Computed properties of KBaBi (P-62m)

This crystal was built from KBaSb (P-62m; itself a constructed crystal) by replacing Sb by Bi.

Method
Structure relaxed by r2SCAN in the program VASP. Relaxed separately: the hybrid HSE06 (VASP), PBEsol (GPAW) and the machine-learned potential PET-OMat-S.

Computing times, on virtual CPUs of a shared Intel Xeon server
Method | k-points | One run
r2SCAN (VASP) | 3×3×5 | not given
r2SCAN (GPAW) | 3×3×5 | 9.1 min on 8 CPUs
PBEsol (GPAW) | 3×3×5 | 2.3 min on 2 CPUs
MS2 (GPAW) | 3×3×5 | 8.5 min on 8 CPUs
MN12-SX (VASP) | 2×2×3 | not given
HSE06 (VASP) | 2×2×3 | not given
PET-OMat-S | n/a | under 1 s on 1 CPU
One run is the wall time to compute the 9-atom cell from scratch, at fixed geometry with those k-points, plus any analysis of its bands, orbitals and charges, which differs between methods. Semilocal runs correct the energies, forces and stresses of HSE06 (VASP) for a coarse k-mesh, and a single run's time leaves them out.

Spin-orbit coupling is left out of the properties listed below, though the crystal holds Bi. The HSE06 k-mesh is coarse, which can put its gap about 0.05 eV off.

Structure
The crystal is hexagonal (P-62m). Its primitive cell in POSCAR format:
KBaBi
1.0
9.1588 0 0
-4.5794 7.9318 0
0 0 5.3085
K Bi Ba
3 3 3
Direct
0.2471 0 0
0.7529 0.7529 0
0 0.2471 0
0 0 0.5
0.3333 0.6667 0
0.6667 0.3333 0
0.5891 0 0.5
0.4109 0.4109 0.5
0 0.5891 0.5

Properties
Property | r2SCAN | HSE06 | PBEsol | PET-OMat-S
Band gap (eV) | 0.71 | 0.75 | 0.27 | n/a
Formation energy (eV/atom) | −0.879 | −0.805 | −0.696 | −0.657
Volume per atom (Å³) | 42.85 | 42.93 | 41.37 | 44.09
Bulk modulus (GPa) | 22 | n/a | 22 | 19
Harmonic-mean electron mass (m_e) | 0.131 | 0.108 | n/a | n/a
Harmonic-mean hole mass (m_e) | 0.29 | 0.25 | n/a | n/a
Shear modulus (GPa) | 13 | n/a | 12 | 11
Debye temperature from elasticity (K) | 151 | n/a | 149 | 140

In r2SCAN the gap is direct; the valence edge is mainly Bi p; the conduction edge is mainly Bi s and Ba s. N12 typically makes a semiconductor's gap 0.9 eV too narrow. N12 in the program VASP disagrees on the band gap, giving 0.00 eV.

Stability
At 0 K, PBEsol finds no imaginary vibration at the zone centre.